Relaxed structures: P4/nmm Ba2OTe(001) on Pm-3m TlCl(110)

5 cells of Ba2OTe(001) on 6 of TlCl(110), with [2-10] along [1-10]; the film is strained by +1.0% and −4.8% in the plane and +1.0% along its normal. The learned potential PET-MAD placed the film on the substrate, for up to three pairs of terminations. DFT then relaxed up to 6 Å on each side of the interface, with the rest of the substrate held and the rest of the film rigid, and the same atoms of each slab alone.

The interface (40 Ba, 42 Cl, 20 O, 20 Te and 42 Tl atoms), relaxed in r2SCAN+rVV10:
164
Lattice="0 10.7372 0 -11.3886 0 0 0 0 50.4" pbc="T T F"
Tl -7.603 5.367 7.106
Tl -3.807 5.367 7.106
Tl -0.011 5.367 7.106
Tl -7.603 10.735 7.106
Tl -3.807 10.735 7.106
Tl -0.011 10.735 7.106
Cl -9.5 2.689 7.174
Cl -5.704 2.689 7.174
Cl -1.908 2.689 7.174
Cl -9.5 8.058 7.174
Cl -5.704 8.058 7.174
Cl -1.908 8.058 7.174
Cl -9.493 0 9.734
Cl -5.697 0 9.734
Cl -1.9 0 9.734
Cl -9.493 5.369 9.734
Cl -5.697 5.369 9.734
Cl -1.9 5.369 9.734
Tl -11.385 2.684 9.789
Tl -7.589 2.684 9.789
Tl -3.793 2.684 9.789
Tl -11.385 8.053 9.789
Tl -7.589 8.053 9.789
Tl -3.793 8.053 9.789
Tl -7.592 0 12.54
Tl -3.796 0 12.54
Tl 0 0 12.54
Cl -9.491 2.684 12.54
Cl -5.694 2.684 12.54
Cl -1.898 2.684 12.54
Tl -7.592 5.369 12.54
Tl -3.796 5.369 12.54
Tl 0 5.369 12.54
Cl -9.491 8.053 12.54
Cl -5.694 8.053 12.54
Cl -1.898 8.053 12.54
Cl -9.491 0 15.224
Cl -5.694 0 15.224
Cl -1.898 0 15.224
Tl -7.592 2.684 15.224
Tl -3.796 2.684 15.224
Tl 0 2.684 15.224
Cl -9.491 5.369 15.224
Cl -5.694 5.369 15.224
Cl -1.898 5.369 15.224
Tl -7.592 8.053 15.224
Tl -3.796 8.053 15.224
Tl 0 8.053 15.224
Tl -7.592 0 17.909
Tl -3.796 0 17.909
Tl 0 0 17.909
Cl -9.491 2.684 17.909
Cl -5.694 2.684 17.909
Cl -1.898 2.684 17.909
Tl -7.592 5.369 17.909
Tl -3.796 5.369 17.909
Tl 0 5.369 17.909
Cl -9.491 8.053 17.909
Cl -5.694 8.053 17.909
Cl -1.898 8.053 17.909
Tl -3.779 2.581 20.387
Cl -1.889 5.324 20.519
Cl -5.678 5.382 20.462
Tl -7.656 8.098 20.516
Tl -3.844 8.322 20.505
Cl -9.456 10.672 20.537
Cl -5.694 0.077 20.581
Tl -7.633 2.782 20.596
Cl -9.449 5.466 20.584
Cl -1.929 0.055 20.662
Tl -11.332 7.893 20.797
Tl -11.334 2.357 20.922
Tl -3.612 5.383 22.763
Cl -9.364 8.216 23.417
Cl -6.458 3.282 23.505
Tl -7.777 0.009 23.559
Tl -6.751 6.469 23.62
Cl -4.437 8.618 23.634
Cl -10.155 1.557 23.732
Tl -10.34 4.615 23.717
Tl -4.123 1.432 23.767
Cl -1.769 3.206 23.837
Cl -1.126 6.695 23.816
Tl -1.491 9.495 23.852
Ba -2.741 5.461 26.444
Ba -0.498 1.295 26.458
Ba -7.423 3.246 26.519
Ba -9.756 7.662 26.516
Ba -5.122 9.682 26.58
Te -6.311 6.478 26.848
Te -4.013 2.195 26.938
Te -8.459 0.042 26.99
Te -10.73 4.441 27.036
Te -1.694 8.795 27.035
O -0.522 1.239 28.934
O -2.809 5.464 28.885
O -7.351 3.312 28.979
O -9.681 7.634 28.984
O -5.084 9.703 29.004
Ba -2.803 0.114 29.822
Ba -9.635 2.254 29.847
Ba -5.094 4.391 29.796
Ba -0.533 6.552 29.843
Ba -7.4 8.685 29.85
Ba -8.512 5.471 29.945
Ba -10.801 9.799 29.943
Ba -6.223 1.155 29.967
Ba -1.669 3.338 29.953
Ba -3.936 7.599 29.982
O -8.506 0.106 30.819
O -3.95 2.254 30.819
O -10.783 4.401 30.819
O -6.228 6.549 30.819
O -1.672 8.696 30.819
Te -0.529 1.18 32.911
Te -7.363 3.327 32.911
Te -2.807 5.475 32.911
Te -9.64 7.622 32.911
Te -5.085 9.77 32.911
Ba -8.504 0.107 33.27
Ba -3.949 2.254 33.27
Ba -10.782 4.402 33.27
Ba -6.226 6.549 33.27
Ba -1.671 8.696 33.27
Ba -0.535 1.181 36.598
Ba -7.368 3.329 36.598
Ba -2.813 5.476 36.598
Ba -9.646 7.624 36.598
Ba -5.09 9.771 36.598
Te -8.504 0.107 36.959
Te -3.948 2.254 36.959
Te -10.781 4.402 36.959
Te -6.226 6.549 36.959
Te -1.671 8.696 36.959
O -0.531 1.179 39.05
O -7.364 3.327 39.05
O -2.809 5.474 39.05
O -9.642 7.622 39.05
O -5.086 9.769 39.05
Ba -2.817 0.106 39.893
Ba -9.65 2.254 39.893
Ba -5.095 4.401 39.893
Ba -0.539 6.549 39.893
Ba -7.372 8.696 39.893
Ba -6.23 1.18 40.018
Ba -1.674 3.328 40.018
Ba -8.507 5.475 40.018
Ba -3.952 7.623 40.018
Ba -10.785 9.77 40.018
O -8.499 0.112 40.885
O -3.943 2.259 40.885
O -10.777 4.407 40.885
O -6.221 6.554 40.885
O -1.666 8.702 40.885
Te -0.519 1.185 42.943
Te -7.352 3.333 42.943
Te -2.797 5.48 42.943
Te -9.63 7.627 42.943
Te -5.075 9.775 42.943
Ba -8.495 0.112 43.277
Ba -3.94 2.259 43.277
Ba -10.773 4.407 43.277
Ba -6.217 6.554 43.277
Ba -1.662 8.702 43.277

The strained slab of P4/nmm Ba2OTe(001) alone (40 Ba, 20 O and 20 Te atoms), relaxed in r2SCAN+rVV10:
80
Lattice="0 10.7372 0 -11.3886 0 0 0 0 30.24" pbc="T T F"
Ba -0.523 1.181 6.778
Ba -7.357 3.329 6.778
Ba -2.803 5.475 6.775
Ba -9.633 7.623 6.777
Ba -5.08 9.771 6.774
Te -8.493 0.108 7.111
Te -3.94 2.255 7.113
Te -10.773 4.402 7.111
Te -6.215 6.55 7.109
Te -1.662 8.696 7.111
O -0.525 1.179 9.17
O -7.359 3.331 9.174
O -2.803 5.479 9.174
O -9.635 7.627 9.17
O -5.082 9.772 9.168
Ba -2.804 0.104 10.032
Ba -9.633 2.254 10.033
Ba -5.083 4.402 10.032
Ba -0.532 6.551 10.029
Ba -7.363 8.702 10.029
Ba -6.219 1.178 10.168
Ba -1.665 3.328 10.171
Ba -8.504 5.477 10.171
Ba -3.952 7.623 10.168
Ba -10.779 9.771 10.168
O -8.502 0.106 11.007
O -3.947 2.253 11.007
O -10.78 4.401 11.007
O -6.224 6.548 11.007
O -1.669 8.695 11.007
Te -0.526 1.179 13.1
Te -7.359 3.326 13.1
Te -2.804 5.474 13.1
Te -9.637 7.621 13.1
Te -5.081 9.769 13.1
Ba -8.501 0.106 13.459
Ba -3.945 2.253 13.459
Ba -10.778 4.401 13.459
Ba -6.223 6.548 13.459
Ba -1.667 8.696 13.459
Ba -0.531 1.18 16.787
Ba -7.364 3.328 16.787
Ba -2.809 5.475 16.787
Ba -9.642 7.623 16.787
Ba -5.087 9.77 16.787
Te -8.5 0.106 17.148
Te -3.945 2.253 17.148
Te -10.778 4.401 17.148
Te -6.222 6.548 17.148
Te -1.667 8.696 17.148
O -0.527 1.179 19.239
O -7.361 3.326 19.239
O -2.805 5.474 19.239
O -9.638 7.621 19.239
O -5.083 9.768 19.239
Ba -2.813 0.106 20.082
Ba -9.646 2.253 20.082
Ba -5.091 4.401 20.082
Ba -0.535 6.548 20.082
Ba -7.369 8.695 20.082
Ba -6.226 1.18 20.207
Ba -1.671 3.327 20.207
Ba -8.504 5.474 20.207
Ba -3.948 7.622 20.207
Ba -10.782 9.769 20.207
O -8.495 0.111 21.074
O -3.94 2.259 21.074
O -10.773 4.406 21.074
O -6.218 6.553 21.074
O -1.662 8.701 21.074
Te -0.516 1.184 23.132
Te -7.349 3.332 23.132
Te -2.793 5.479 23.132
Te -9.627 7.627 23.132
Te -5.071 9.774 23.132
Ba -8.492 0.111 23.466
Ba -3.936 2.259 23.466
Ba -10.769 4.406 23.466
Ba -6.214 6.553 23.466
Ba -1.658 8.701 23.466
